Relaxed structures from a DFT study of H at the coincidence interface of Mo(110) with Al-terminated α-Al2O3(0001)

They can include metastable forms and reference structures, such as a clean host or a free molecule. Learned potentials proposed many of the starting structures, and made any amorphous part.

A periodic cell (Al32HMo69O48), relaxed in r2SCAN with the first 27 atoms held:
150
Lattice="6.3667 5.1451 0 -5.4572 7.7176 0 0.1768 0.0924 24.0714" pbc="T T T"
O 5.239 6.445 20.442
O 1.099 3.025 20.467
O 3.167 4.872 20.519
O 0.704 5.77 20.513
O -1.648 6.896 20.548
O 0.429 8.667 20.546
O -2.083 9.647 20.523
O 0.149 11.355 20.457
O -1.373 4.248 20.568
O 2.981 7.551 20.59
O -4.165 8.044 20.561
O 2.474 10.257 20.609
Al -0.515 2.808 21.089
Al 4.003 3.462 21.083
Al -3.272 6.664 21.111
Al 1.34 7.282 21.09
Mo -1.256 5.036 23.339
Mo 3.264 7.663 23.337
Mo 2.335 2.534 23.378
Mo 1.412 5.126 23.393
Mo -4.881 7.73 23.399
Mo 2.358 10.253 23.37
Mo 4.191 5.142 23.454
Mo -2.11 7.685 23.47
Mo -0.348 10.283 23.501
Mo 0.545 7.733 23.584
Mo -0.367 2.527 23.663
Mo 1.301 1.132 1.528
Mo -2.383 3.737 1.51
Mo 3.078 3.721 1.495
Mo -3.254 6.294 1.485
Mo -0.546 6.284 1.537
Mo 2.19 6.304 1.511
Mo 1.309 8.871 1.548
Mo 0.387 11.44 1.501
Mo 0.386 3.747 1.555
Mo 4.888 6.273 1.575
Mo -1.466 8.893 1.555
Mo -0.542 2.426 3.771
Mo 2.187 2.429 3.784
Mo -1.458 4.993 3.763
Mo 1.275 4.993 3.765
Mo 4.006 4.991 3.765
Mo -5.079 7.57 3.775
Mo -2.358 7.566 3.778
Mo 0.367 7.566 3.776
Mo 3.092 7.571 3.787
Mo -0.542 10.146 3.765
Mo 2.186 10.146 3.772
Mo 1.261 1.118 5.995
Mo -2.364 3.693 6.007
Mo 0.356 3.693 6.019
Mo 3.09 3.697 6.008
Mo -3.268 6.262 6.006
Mo -0.533 6.272 6.01
Mo 2.189 6.264 6.005
Mo 4.907 6.263 6.013
Mo -1.466 8.842 6.007
Mo 1.261 8.838 6.019
Mo 0.361 11.407 6.017
Mo -0.556 2.387 8.232
Mo 2.201 2.407 8.242
Mo -1.46 4.966 8.248
Mo -5.101 7.519 8.222
Mo -2.373 7.542 8.22
Mo 0.359 7.548 8.216
Mo 3.071 7.529 8.242
Mo 2.181 10.093 8.245
Mo 1.271 4.97 8.26
Mo 4.002 4.975 8.262
Mo -0.544 10.119 8.259
Mo 1.159 1.04 10.41
Mo -2.352 3.621 10.445
Mo 4.859 6.147 10.427
Mo 2.187 6.21 10.41
Mo -3.226 6.274 10.447
Mo 3.079 3.602 10.528
Mo 0.462 3.669 10.5
Mo -0.545 6.268 10.484
Mo -1.477 8.821 10.485
Mo 1.29 8.836 10.506
Mo 0.374 11.353 10.465
H -0.984 3.175 11.698
Mo 2.177 1.93 12.397
Mo -1.454 4.882 12.421
Mo 2.346 10.31 12.471
Al 2.995 7.683 12.909
Al 1.607 4.678 13.178
Al 6.15 5.338 13.243
Al -0.942 8.508 13.343
O 2.267 6.237 13.832
O 1.911 8.824 13.943
O 1.643 11.658 13.904
O 0.545 1.674 13.963
O 2.489 3.322 13.976
O -0.016 4.467 13.954
O 4.624 5.06 14.033
O -2.311 5.619 14.034
O 4.377 7.628 13.971
O -2.635 8.403 14.023
O -0.225 7.087 14.05
O -0.376 10.004 14.083
Al -0.531 2.914 14.894
Al 4.084 3.567 14.888
Al -3.245 6.846 14.95
Al 1.272 7.379 14.981
Al 3.818 6.269 15.23
Al 1.922 1.821 15.341
Al -0.827 5.694 15.28
Al 0.998 10.123 15.309
O -1.356 4.089 16.131
O 3.197 4.73 16.11
O -4.086 7.951 16.15
O 0.906 3.103 16.156
O 0.76 5.985 16.156
O 5.336 6.662 16.168
O -1.832 6.953 16.215
O 2.738 7.541 16.165
O 0.492 8.561 16.204
O -1.972 9.876 16.194
O 2.564 10.509 16.159
O 0.025 11.431 16.2
Al 1.625 4.611 17.032
Al 6.153 5.255 17.047
Al 3.427 9.094 17.021
Al -1.125 8.471 17.078
Al -0.454 2.858 17.536
Al 4.1 3.486 17.534
Al -3.187 6.697 17.574
Al 1.364 7.356 17.571
O 0.41 1.446 18.329
O 2.486 3.393 18.346
O 0.22 4.401 18.336
O 4.763 5.035 18.322
O -2.341 5.31 18.391
O 2.225 5.969 18.364
O -0.254 7.227 18.387
O 4.301 7.901 18.367
O -2.523 8.242 18.375
O 2.047 8.887 18.381
O -0.521 9.791 18.367
O 1.577 11.725 18.384
Al 1.908 1.775 19.377
Al -0.789 5.645 19.395
Al 3.767 6.293 19.368
Al 1.004 10.118 19.401
Al 1.65 4.526 19.615
Al 6.167 5.153 19.627
Al -1.103 8.387 19.669
Al 3.476 9.052 19.66

A periodic cell (Al32HMo70O48), relaxed in r2SCAN with the first 27 atoms held:
151
Lattice="6.3667 5.1451 0 -5.4572 7.7176 0 0.1768 0.0924 24.0714" pbc="T T T"
O 5.239 6.445 20.442
O 1.099 3.025 20.467
O 3.167 4.872 20.519
O 0.704 5.77 20.513
O -1.648 6.896 20.548
O 0.429 8.667 20.546
O -2.083 9.647 20.523
O 0.149 11.355 20.457
O -1.373 4.248 20.568
O 2.981 7.551 20.59
O -4.165 8.044 20.561
O 2.474 10.257 20.609
Al -0.515 2.808 21.089
Al 4.003 3.462 21.083
Al -3.272 6.664 21.111
Al 1.34 7.282 21.09
Mo -1.256 5.036 23.339
Mo 3.264 7.663 23.337
Mo 2.335 2.534 23.378
Mo 1.412 5.126 23.393
Mo -4.881 7.73 23.399
Mo 2.358 10.253 23.37
Mo 4.191 5.142 23.454
Mo -2.11 7.685 23.47
Mo -0.348 10.283 23.501
Mo 0.545 7.733 23.584
Mo -0.367 2.527 23.663
Mo 1.307 1.15 1.519
Mo 3.083 3.736 1.486
Mo -2.379 3.751 1.499
Mo 0.387 3.764 1.544
Mo -3.253 6.308 1.478
Mo -0.544 6.296 1.53
Mo 2.194 6.319 1.504
Mo -1.461 8.904 1.544
Mo 1.31 8.887 1.539
Mo 0.392 11.457 1.493
Mo 4.891 6.287 1.569
Mo -1.455 5.021 3.749
Mo 2.19 2.449 3.76
Mo -0.538 2.453 3.756
Mo 1.283 5.02 3.752
Mo 4.011 5.019 3.75
Mo -5.079 7.594 3.756
Mo -2.355 7.591 3.761
Mo 0.372 7.594 3.76
Mo 3.097 7.603 3.765
Mo -0.542 10.172 3.753
Mo 2.19 10.173 3.753
Mo 1.271 1.16 5.974
Mo -2.36 3.733 5.985
Mo 0.37 3.739 5.982
Mo 3.108 3.741 5.991
Mo -3.267 6.31 5.982
Mo -0.533 6.313 5.983
Mo 2.192 6.305 5.979
Mo 4.909 6.301 5.983
Mo -1.457 8.883 5.986
Mo 1.272 8.879 5.996
Mo 0.374 11.44 5.985
Mo -0.545 2.445 8.196
Mo 2.213 2.453 8.2
Mo -1.453 5.028 8.206
Mo 1.287 5.033 8.213
Mo 4.003 5.011 8.189
Mo -5.122 7.585 8.206
Mo -2.362 7.589 8.203
Mo 0.374 7.605 8.172
Mo 3.099 7.578 8.226
Mo -0.54 10.162 8.231
Mo 2.176 10.158 8.221
Mo 1.198 1.115 10.363
Mo -2.353 3.736 10.399
Mo 0.448 3.756 10.377
Mo -3.259 6.348 10.414
Mo -0.546 6.347 10.438
Mo 2.212 6.267 10.389
Mo 0.379 11.44 10.427
Mo 3.107 3.694 10.485
Mo 4.896 6.271 10.499
Mo -1.474 8.903 10.457
Mo 1.297 8.909 10.519
H 0.96 7.182 11.456
Mo 2.121 1.971 12.399
Mo -0.485 2.599 12.366
Mo -1.427 5.033 12.38
Mo 2.312 10.315 12.428
Al 2.989 7.677 12.857
Al 1.69 4.665 13.158
Al 6.062 5.107 13.154
Al -0.948 8.48 13.299
O 0.014 4.366 13.913
O 2.311 6.225 13.865
O 1.927 8.791 13.929
O 0.456 1.574 13.951
O 2.459 3.273 14.049
O -0.22 7.037 14.011
O 4.426 7.633 13.952
O -2.645 8.387 13.998
O 1.622 11.582 13.961
O 4.587 4.997 14.07
O -2.303 5.591 14.066
O -0.39 9.958 14.092
Al 4.076 3.505 14.929
Al -3.247 6.828 14.946
Al 1.278 7.364 14.965
Al -0.552 2.899 15.064
Al 1.946 1.8 15.348
Al -0.844 5.694 15.282
Al 3.792 6.202 15.254
Al 1.014 10.108 15.291
O 3.189 4.691 16.145
O 0.758 5.954 16.136
O -4.094 7.946 16.134
O 0.899 3.058 16.19
O -1.359 4.097 16.157
O 5.308 6.64 16.191
O -1.833 6.951 16.215
O 2.752 7.524 16.157
O 0.498 8.535 16.194
O -1.968 9.851 16.212
O 2.567 10.495 16.176
O 0.023 11.401 16.215
Al 3.419 9.088 17.041
Al 1.62 4.599 17.054
Al 6.155 5.224 17.056
Al -1.114 8.455 17.09
Al -0.446 2.839 17.624
Al 4.1 3.475 17.558
Al -3.182 6.686 17.581
Al 1.366 7.35 17.57
O 0.415 1.425 18.341
O 0.219 4.396 18.346
O 4.763 5.027 18.329
O 2.481 3.382 18.356
O -2.339 5.302 18.397
O 2.222 5.961 18.36
O -0.252 7.217 18.382
O 4.295 7.893 18.379
O -2.521 8.232 18.376
O 2.047 8.877 18.381
O -0.517 9.779 18.372
O 1.578 11.721 18.381
Al 1.913 1.763 19.396
Al -0.792 5.646 19.411
Al 3.761 6.285 19.383
Al 1.004 10.112 19.413
Al 1.651 4.523 19.63
Al 6.167 5.148 19.636
Al -1.102 8.386 19.677
Al 3.473 9.051 19.675

A slab (Al32HMo70O48), relaxed in r2SCAN with the first 27 atoms held:
151
Lattice="6.3667 5.1451 0 -5.4572 7.7176 0 0 0 35.6" pbc="T T F"
O 1.099 3.025 13.116
O 5.239 6.445 13.091
O 0.149 11.355 13.106
O -1.373 4.248 13.217
O 3.167 4.872 13.168
O 0.704 5.77 13.162
O -1.648 6.896 13.197
O 2.981 7.551 13.239
O -4.165 8.044 13.21
O 0.429 8.667 13.195
O -2.083 9.647 13.171
O 2.474 10.257 13.258
Al -0.515 2.808 13.738
Al 4.003 3.462 13.732
Al 1.34 7.282 13.739
Al -3.272 6.664 13.76
Mo 2.335 2.534 16.026
Mo -1.256 5.036 15.988
Mo 1.412 5.126 16.042
Mo -4.881 7.73 16.048
Mo 3.264 7.663 15.986
Mo 2.358 10.253 16.019
Mo 4.191 5.142 16.103
Mo -2.11 7.685 16.119
Mo 0.545 7.733 16.233
Mo -0.348 10.283 16.15
Mo -0.367 2.527 16.312
Al 1.684 4.624 6.509
Al 6.235 5.263 6.499
Al -1.048 8.481 6.503
Al 3.499 9.127 6.513
O 2.569 3.195 6.645
O 0.497 1.675 6.663
O 0.028 4.401 6.685
O 4.578 5.043 6.674
O -2.232 5.535 6.675
O 2.314 6.181 6.668
O -0.164 7.057 6.664
O 4.385 7.702 6.652
O -2.702 8.254 6.682
O 1.844 8.899 6.692
O -0.41 10.033 6.668
O 1.659 11.553 6.658
Al 4.071 3.538 7.547
Al -0.478 2.894 7.552
Al -3.207 6.753 7.562
Al 1.34 7.395 7.564
Al 1.954 1.799 7.812
Al -0.776 5.657 7.824
Al 3.773 6.303 7.812
Al 1.044 10.157 7.824
O 0.932 3.061 8.834
O -1.36 4.055 8.81
O 3.187 4.698 8.787
O 0.764 5.972 8.83
O 5.309 6.618 8.819
O -4.088 7.907 8.8
O 0.461 8.551 8.821
O -1.965 9.823 8.825
O 2.582 10.464 8.841
O 0.022 11.415 8.838
O -1.801 6.913 8.854
O 2.75 7.563 8.852
Al 1.613 4.588 9.693
Al 6.155 5.235 9.692
Al -1.126 8.442 9.714
Al 3.43 9.085 9.72
Al -0.458 2.836 10.156
Al 4.092 3.468 10.152
Al -3.196 6.686 10.168
Al 1.35 7.338 10.167
O 0.399 1.43 10.991
O 2.493 3.373 11.014
O 0.218 4.382 11.002
O 4.761 5.015 10.981
O 2.218 5.961 11.026
O -0.249 7.217 11.049
O 4.309 7.889 11.042
O -2.524 8.224 11.026
O -0.529 9.782 11.022
O 1.58 11.709 11.043
O -2.349 5.306 11.059
O 2.038 8.868 11.051
Al 1.914 1.78 11.989
Al -0.788 5.644 12.014
Al 3.77 6.29 11.987
Al 1.005 10.122 12.014
Al 1.652 4.527 12.254
Al 6.171 5.154 12.259
Al -1.102 8.386 12.297
Al 3.473 9.05 12.307
Mo 1.487 1.243 18.243
Mo -2.2 3.845 18.225
Mo 3.263 3.831 18.206
Mo -3.073 6.401 18.2
Mo 2.373 6.41 18.224
Mo 0.57 11.549 18.218
Mo 0.565 3.855 18.264
Mo -0.364 6.392 18.251
Mo 5.074 6.382 18.286
Mo -1.282 9 18.266
Mo 1.493 8.979 18.256
Mo -0.352 2.547 20.479
Mo 2.374 2.545 20.484
Mo -1.272 5.117 20.469
Mo 1.466 5.115 20.475
Mo 4.192 5.116 20.475
Mo -4.893 7.69 20.48
Mo -2.171 7.688 20.485
Mo 0.557 7.689 20.483
Mo 3.283 7.697 20.485
Mo -0.356 10.268 20.465
Mo 2.376 10.27 20.477
Mo 1.457 1.256 22.701
Mo -2.168 3.827 22.705
Mo 0.552 3.837 22.707
Mo 3.295 3.834 22.709
Mo -3.073 6.405 22.702
Mo -0.344 6.41 22.706
Mo 2.376 6.402 22.699
Mo 5.1 6.399 22.708
Mo -1.273 8.981 22.713
Mo 1.458 8.979 22.712
Mo 0.568 11.543 22.71
Mo -0.35 2.546 24.939
Mo 2.366 2.555 24.938
Mo -1.262 5.118 24.938
Mo 1.48 5.139 24.94
Mo 4.199 5.115 24.897
Mo -4.912 7.675 24.926
Mo -2.156 7.706 24.926
Mo 0.556 7.692 24.897
Mo 3.276 7.67 24.941
Mo 2.389 10.255 24.935
Mo -0.351 10.264 24.955
Mo 3.27 3.816 27.137
Mo -0.383 6.417 27.126
Mo 2.377 6.405 27.065
Mo 5.141 6.391 27.126
Mo -1.254 8.956 27.11
Mo 1.488 8.99 27.139
Mo 0.554 11.567 27.106
Mo 1.49 1.253 27.169
Mo -2.166 3.791 27.202
Mo 0.558 3.869 27.202
Mo -3.097 6.408 27.169
Mo 2.281 2.555 29.048
Mo 2.48 10.254 29.048
Mo -0.219 2.647 29.154
Mo -1.389 5.013 29.154
H -0.807 3.828 30.538

A slab (Al32HMo70O48), relaxed in r2SCAN with the first 27 atoms held:
151
Lattice="6.3667 5.1451 0 -5.4572 7.7176 0 0 0 35.6" pbc="T T F"
O 1.099 3.025 13.116
O 5.239 6.445 13.091
O 0.149 11.355 13.106
O -1.373 4.248 13.217
O 3.167 4.872 13.168
O 0.704 5.77 13.162
O -1.648 6.896 13.197
O 2.981 7.551 13.239
O -4.165 8.044 13.21
O 0.429 8.667 13.195
O -2.083 9.647 13.171
O 2.474 10.257 13.258
Al -0.515 2.808 13.738
Al 4.003 3.462 13.732
Al 1.34 7.282 13.739
Al -3.272 6.664 13.76
Mo 2.335 2.534 16.026
Mo -1.256 5.036 15.988
Mo 1.412 5.126 16.042
Mo -4.881 7.73 16.048
Mo 3.264 7.663 15.986
Mo 2.358 10.253 16.019
Mo 4.191 5.142 16.103
Mo -2.11 7.685 16.119
Mo 0.545 7.733 16.233
Mo -0.348 10.283 16.15
Mo -0.367 2.527 16.312
Al 1.685 4.624 6.51
Al 6.235 5.263 6.5
Al -1.048 8.481 6.503
Al 3.499 9.127 6.514
O 2.569 3.195 6.646
O 0.497 1.675 6.664
O 0.028 4.401 6.686
O 4.578 5.042 6.675
O -2.232 5.535 6.676
O 2.314 6.181 6.669
O -0.163 7.057 6.665
O 4.385 7.702 6.652
O -2.702 8.254 6.683
O 1.844 8.899 6.694
O -0.41 10.032 6.669
O 1.659 11.553 6.659
Al 4.071 3.538 7.548
Al -0.478 2.894 7.553
Al -3.207 6.753 7.563
Al 1.34 7.395 7.566
Al 1.954 1.799 7.814
Al -0.776 5.657 7.825
Al 3.773 6.303 7.813
Al 1.044 10.157 7.826
O 0.932 3.06 8.835
O -1.36 4.055 8.811
O 3.187 4.698 8.788
O 0.764 5.971 8.831
O 5.309 6.617 8.82
O -4.088 7.906 8.801
O 0.462 8.551 8.822
O -1.965 9.823 8.826
O 2.582 10.464 8.842
O 0.022 11.415 8.839
O -1.8 6.913 8.855
O 2.75 7.563 8.853
Al 1.613 4.588 9.694
Al 6.155 5.235 9.693
Al -1.126 8.442 9.715
Al 3.43 9.085 9.72
Al -0.458 2.836 10.157
Al 4.092 3.468 10.153
Al -3.196 6.686 10.169
Al 1.35 7.338 10.168
O 0.399 1.43 10.992
O 2.493 3.373 11.015
O 0.218 4.381 11.002
O 4.761 5.015 10.982
O 2.218 5.961 11.027
O -0.249 7.217 11.05
O 4.309 7.889 11.043
O -2.524 8.224 11.027
O -0.529 9.782 11.023
O 1.581 11.708 11.044
O -2.349 5.306 11.06
O 2.038 8.868 11.052
Al 1.915 1.78 11.989
Al -0.788 5.644 12.014
Al 3.77 6.29 11.987
Al 1.005 10.122 12.015
Al 1.652 4.528 12.254
Al 6.171 5.154 12.259
Al -1.102 8.386 12.297
Al 3.473 9.05 12.308
Mo 1.484 1.243 18.242
Mo -2.202 3.846 18.224
Mo 3.259 3.832 18.205
Mo -3.076 6.402 18.2
Mo 2.371 6.411 18.225
Mo 0.567 11.55 18.218
Mo 0.562 3.856 18.264
Mo -0.367 6.394 18.252
Mo 5.07 6.382 18.287
Mo -1.285 9.001 18.266
Mo 1.49 8.98 18.256
Mo -0.358 2.549 20.477
Mo 2.369 2.547 20.484
Mo -1.278 5.119 20.467
Mo 1.46 5.118 20.475
Mo 4.187 5.117 20.476
Mo -4.9 7.692 20.479
Mo -2.178 7.691 20.485
Mo 0.55 7.693 20.484
Mo 3.275 7.698 20.486
Mo -0.363 10.271 20.466
Mo 2.368 10.272 20.477
Mo 1.45 1.258 22.703
Mo -2.181 3.832 22.701
Mo 0.547 3.84 22.703
Mo 3.287 3.836 22.712
Mo -3.084 6.41 22.702
Mo -0.355 6.416 22.704
Mo 2.367 6.406 22.699
Mo 5.092 6.401 22.705
Mo -1.284 8.986 22.715
Mo 1.447 8.984 22.713
Mo 0.56 11.548 22.713
Mo -0.359 2.547 24.921
Mo 2.362 2.56 24.946
Mo -1.277 5.125 24.922
Mo 1.468 5.141 24.941
Mo 4.19 5.115 24.91
Mo -4.914 7.68 24.924
Mo -2.17 7.71 24.937
Mo 0.542 7.698 24.906
Mo 3.258 7.673 24.937
Mo 2.371 10.266 24.942
Mo -0.361 10.265 24.966
Mo -0.391 6.409 27.12
Mo 2.371 6.405 27.07
Mo 5.122 6.411 27.112
Mo -1.268 8.96 27.14
Mo 1.504 8.981 27.149
Mo 0.551 11.564 27.15
Mo 1.465 1.256 27.184
Mo -2.173 3.812 27.161
Mo 3.244 3.834 27.157
Mo 0.539 3.863 27.156
Mo -3.116 6.41 27.191
H -0.842 10.62 28.256
Mo -0.332 2.589 29.105
Mo 2.158 2.58 29.068
Mo -1.316 5.056 29.091
Mo 2.513 10.223 29.06

A slab (Al32HMo70O48), relaxed in r2SCAN with the first 27 atoms held:
151
Lattice="6.3667 5.1451 0 -5.4572 7.7176 0 0 0 35.6" pbc="T T F"
O 1.099 3.025 13.116
O 5.239 6.445 13.091
O 0.149 11.355 13.106
O -1.373 4.248 13.217
O 3.167 4.872 13.168
O 0.704 5.77 13.162
O -1.648 6.896 13.197
O 2.981 7.551 13.239
O -4.165 8.044 13.21
O 0.429 8.667 13.195
O -2.083 9.647 13.171
O 2.474 10.257 13.258
Al -0.515 2.808 13.738
Al 4.003 3.462 13.732
Al 1.34 7.282 13.739
Al -3.272 6.664 13.76
Mo 2.335 2.534 16.026
Mo -1.256 5.036 15.988
Mo 1.412 5.126 16.042
Mo -4.881 7.73 16.048
Mo 3.264 7.663 15.986
Mo 2.358 10.253 16.019
Mo 4.191 5.142 16.103
Mo -2.11 7.685 16.119
Mo 0.545 7.733 16.233
Mo -0.348 10.283 16.15
Mo -0.367 2.527 16.312
Al 1.685 4.624 6.51
Al 6.235 5.263 6.5
Al -1.048 8.481 6.503
Al 3.499 9.127 6.514
O 2.569 3.195 6.646
O 0.497 1.675 6.664
O 0.028 4.401 6.686
O 4.578 5.042 6.675
O -2.232 5.535 6.676
O 2.314 6.181 6.669
O -0.164 7.057 6.665
O 4.385 7.702 6.652
O -2.702 8.254 6.683
O 1.844 8.899 6.694
O -0.41 10.033 6.669
O 1.659 11.553 6.659
Al 4.071 3.538 7.548
Al -0.478 2.894 7.553
Al -3.207 6.753 7.563
Al 1.34 7.395 7.566
Al 1.954 1.799 7.814
Al -0.776 5.657 7.825
Al 3.773 6.303 7.813
Al 1.044 10.157 7.826
O 0.932 3.06 8.835
O -1.36 4.055 8.811
O 3.187 4.698 8.788
O 0.764 5.971 8.831
O 5.309 6.617 8.82
O -4.088 7.906 8.801
O 0.462 8.551 8.822
O -1.965 9.823 8.826
O 2.582 10.464 8.842
O 0.022 11.415 8.839
O -1.801 6.913 8.855
O 2.75 7.563 8.853
Al 1.613 4.587 9.694
Al 6.154 5.235 9.693
Al -1.127 8.442 9.715
Al 3.43 9.084 9.72
Al -0.458 2.836 10.157
Al 4.092 3.468 10.153
Al -3.196 6.685 10.169
Al 1.35 7.338 10.168
O 0.399 1.43 10.992
O 2.493 3.373 11.015
O 0.218 4.382 11.002
O 4.761 5.015 10.982
O 2.218 5.961 11.027
O -0.249 7.217 11.05
O 4.309 7.889 11.043
O -2.524 8.224 11.027
O -0.529 9.782 11.023
O 1.581 11.708 11.044
O -2.349 5.306 11.06
O 2.038 8.868 11.052
Al 1.915 1.78 11.99
Al -0.788 5.644 12.014
Al 3.77 6.29 11.987
Al 1.005 10.122 12.015
Al 1.652 4.527 12.254
Al 6.171 5.154 12.259
Al -1.102 8.386 12.297
Al 3.473 9.05 12.308
Mo 1.486 1.243 18.243
Mo -2.201 3.846 18.224
Mo 3.261 3.832 18.205
Mo -3.076 6.401 18.199
Mo 2.372 6.41 18.225
Mo 0.568 11.55 18.218
Mo 0.563 3.855 18.264
Mo -0.366 6.393 18.252
Mo 5.072 6.382 18.287
Mo -1.284 9 18.266
Mo 1.49 8.98 18.256
Mo -0.356 2.549 20.478
Mo 2.371 2.545 20.484
Mo -1.277 5.118 20.469
Mo 1.463 5.116 20.474
Mo 4.189 5.116 20.475
Mo -4.897 7.69 20.477
Mo -2.174 7.688 20.485
Mo 0.552 7.69 20.484
Mo 3.278 7.698 20.484
Mo -0.36 10.268 20.466
Mo 2.371 10.27 20.477
Mo 1.455 1.255 22.703
Mo -2.178 3.829 22.703
Mo 0.55 3.838 22.703
Mo 3.291 3.833 22.708
Mo -3.08 6.409 22.704
Mo -0.352 6.411 22.704
Mo 2.37 6.404 22.701
Mo 5.096 6.399 22.703
Mo -1.279 8.981 22.717
Mo 1.452 8.98 22.713
Mo 0.563 11.542 22.71
Mo -0.354 2.547 24.925
Mo 2.366 2.552 24.942
Mo -1.278 5.121 24.927
Mo 1.472 5.141 24.939
Mo 4.195 5.111 24.897
Mo -4.92 7.679 24.93
Mo -2.164 7.703 24.941
Mo 0.545 7.698 24.898
Mo 3.266 7.669 24.94
Mo 2.37 10.261 24.943
Mo -0.356 10.266 24.971
Mo 3.25 3.826 27.144
Mo 2.385 6.393 27.065
Mo 5.133 6.413 27.117
Mo -1.294 8.981 27.124
Mo 0.538 11.576 27.123
Mo 1.482 1.263 27.186
Mo -2.182 3.812 27.17
Mo 0.545 3.854 27.167
Mo -3.126 6.411 27.181
Mo -0.396 6.4 27.163
Mo 1.486 8.995 27.191
H 1.038 7.312 28.149
Mo -0.304 2.597 29.094
Mo 2.225 2.572 29.058
Mo -1.34 5.056 29.1
Mo 2.485 10.273 29.061

A slab (Al32HMo69O48), relaxed in r2SCAN with the first 27 atoms held:
150
Lattice="6.3667 5.1451 0 -5.4572 7.7176 0 0 0 35.6" pbc="T T F"
O 1.099 3.025 13.116
O 5.239 6.445 13.091
O 0.149 11.355 13.106
O -1.373 4.248 13.217
O 3.167 4.872 13.168
O 0.704 5.77 13.162
O -1.648 6.896 13.197
O 2.981 7.551 13.239
O -4.165 8.044 13.21
O 0.429 8.667 13.195
O -2.083 9.647 13.171
O 2.474 10.257 13.258
Al -0.515 2.808 13.738
Al 4.003 3.462 13.732
Al 1.34 7.282 13.739
Al -3.272 6.664 13.76
Mo 2.335 2.534 16.026
Mo -1.256 5.036 15.988
Mo 1.412 5.126 16.042
Mo -4.881 7.73 16.048
Mo 3.264 7.663 15.986
Mo 2.358 10.253 16.019
Mo 4.191 5.142 16.103
Mo -2.11 7.685 16.119
Mo 0.545 7.733 16.233
Mo -0.348 10.283 16.15
Mo -0.367 2.527 16.312
Al 1.685 4.624 6.51
Al 6.235 5.263 6.5
Al -1.048 8.481 6.503
Al 3.499 9.127 6.514
O 2.569 3.195 6.646
O 0.497 1.675 6.664
O 0.028 4.401 6.686
O 4.578 5.042 6.675
O -2.232 5.535 6.676
O 2.314 6.181 6.669
O -0.164 7.057 6.665
O 4.385 7.702 6.652
O -2.702 8.254 6.683
O 1.844 8.899 6.693
O -0.41 10.032 6.669
O 1.659 11.553 6.659
Al 4.071 3.538 7.548
Al -0.478 2.894 7.553
Al -3.207 6.753 7.562
Al 1.34 7.395 7.565
Al 1.954 1.799 7.814
Al -0.776 5.657 7.825
Al 3.773 6.303 7.813
Al 1.044 10.157 7.826
O 0.932 3.06 8.835
O -1.36 4.055 8.811
O 3.187 4.698 8.788
O 0.764 5.971 8.831
O 5.309 6.617 8.82
O -4.088 7.906 8.801
O 0.462 8.551 8.822
O -1.965 9.823 8.826
O 2.582 10.464 8.842
O 0.022 11.415 8.839
O -1.801 6.913 8.855
O 2.75 7.563 8.852
Al 1.613 4.588 9.694
Al 6.155 5.235 9.693
Al -1.126 8.442 9.714
Al 3.43 9.085 9.72
Al -0.458 2.836 10.157
Al 4.092 3.468 10.153
Al -3.196 6.686 10.169
Al 1.35 7.338 10.168
O 0.399 1.43 10.992
O 2.493 3.373 11.015
O 0.218 4.381 11.002
O 4.761 5.015 10.982
O 2.218 5.961 11.027
O -0.249 7.217 11.049
O 4.309 7.889 11.043
O -2.524 8.224 11.027
O -0.529 9.782 11.023
O 1.581 11.708 11.044
O -2.349 5.306 11.06
O 2.038 8.868 11.052
Al 1.915 1.779 11.99
Al -0.788 5.644 12.014
Al 3.77 6.29 11.988
Al 1.005 10.122 12.015
Al 1.652 4.527 12.254
Al 6.171 5.154 12.259
Al -1.102 8.386 12.297
Al 3.473 9.05 12.307
Mo 1.487 1.244 18.242
Mo -2.201 3.844 18.222
Mo 3.261 3.832 18.205
Mo -3.074 6.402 18.202
Mo 2.372 6.41 18.225
Mo 0.57 11.553 18.216
Mo 0.563 3.857 18.266
Mo -0.366 6.393 18.252
Mo 5.073 6.383 18.287
Mo -1.282 9.001 18.266
Mo 1.49 8.981 18.255
Mo 2.368 2.545 20.484
Mo -0.356 2.551 20.478
Mo -1.273 5.121 20.473
Mo 1.463 5.116 20.473
Mo 4.188 5.116 20.479
Mo -4.897 7.69 20.479
Mo -2.177 7.689 20.482
Mo 0.555 7.688 20.482
Mo 3.279 7.699 20.484
Mo -0.362 10.266 20.471
Mo 2.374 10.27 20.474
Mo 1.461 1.255 22.706
Mo -2.174 3.831 22.704
Mo 0.552 3.836 22.704
Mo 3.288 3.837 22.706
Mo -3.082 6.405 22.708
Mo -0.36 6.411 22.7
Mo 2.364 6.41 22.71
Mo 5.098 6.397 22.708
Mo -1.271 8.984 22.706
Mo 1.456 8.983 22.717
Mo 0.565 11.546 22.708
Mo -0.348 2.543 24.933
Mo 2.368 2.545 24.933
Mo -1.27 5.129 24.927
Mo 4.192 5.114 24.895
Mo 1.466 5.152 24.934
Mo -4.917 7.669 24.936
Mo 0.549 7.719 24.926
Mo 3.276 7.671 24.938
Mo -0.363 10.276 24.947
Mo 2.373 10.254 24.95
Mo -2.166 7.689 24.957
Mo 3.252 3.824 27.129
Mo 2.379 6.435 27.051
Mo 5.122 6.426 27.118
Mo -1.261 8.972 27.137
Mo 1.427 8.997 27.084
Mo 0.579 11.552 27.07
Mo 1.497 1.224 27.189
Mo -2.208 3.841 27.152
Mo 0.548 3.848 27.151
Mo -3.062 6.381 27.185
Mo -0.365 6.411 27.205
H 0.303 5.994 28.9
Mo 2.292 2.54 29.019
Mo -0.304 2.613 29.065
Mo -1.306 5.033 29.074
